Relaxed structures: Pm-3m HoTl(110) on F-43m ZnS(110)

1 cell of HoTl(110) on 1 of ZnS(110), with [001] along [1-10]; the film is strained by +1.8% and +1.8% in the plane and −1.7% along its normal. The learned potential PET-MAD placed the film on the substrate, for up to three pairs of terminations. DFT then relaxed up to 6 Å on each side of the interface, with the rest of the substrate held and the rest of the film rigid, and the same atoms of each slab alone.

The interface (5 Ho, 10 S, 5 Tl and 10 Zn atoms), relaxed in r2SCAN+rVV10:
30
Lattice="3.7975 0 0 0 5.3705 0 0 0 44.8" pbc="T T F"
S 3.796 4.121 7.212
Zn 1.896 3.067 7.777
Zn 0.002 5.366 9.152
S 1.9 1.343 9.254
S 0.001 4.047 11.111
Zn 1.9 2.696 11.16
Zn 0 0 13.031
S 1.899 1.343 13.031
Zn 1.899 2.685 14.929
S 0 4.028 14.929
Zn 0 0 16.828
S 1.899 1.343 16.828
Zn 1.899 2.685 18.727
S 0 4.028 18.727
S 1.899 1.323 20.604
Zn 0 5.356 20.649
Zn 1.899 2.697 22.465
S 0.001 4.01 22.557
S 1.9 1.29 24.301
Zn 0.001 5.238 24.547
Ho 1.901 0.997 26.837
Tl 0.002 3.781 26.942
Tl 0.004 0.652 29.516
Ho 1.902 3.372 29.532
Ho 1.903 0.837 32.114
Tl 0.004 3.522 32.114
Tl 0 0.844 34.734
Ho 1.902 3.526 34.737
Ho 1.895 0.844 37.372
Tl 3.795 3.528 37.496

The strained slab of Pm-3m HoTl(110) alone (5 Ho and 5 Tl atoms), relaxed in r2SCAN+rVV10:
10
Lattice="3.7975 0 0 0 5.3705 0 0 0 24" pbc="T T F"
Tl 0.013 3.715 6.617
Ho 1.911 0.988 6.715
Tl 0.012 0.836 9.367
Ho 1.909 3.512 9.379
Ho 1.91 0.771 11.976
Tl 0.011 3.456 11.976
Tl 0.008 0.778 14.597
Ho 1.909 3.46 14.6
Ho 1.903 0.778 17.234
Tl 0.005 3.461 17.358
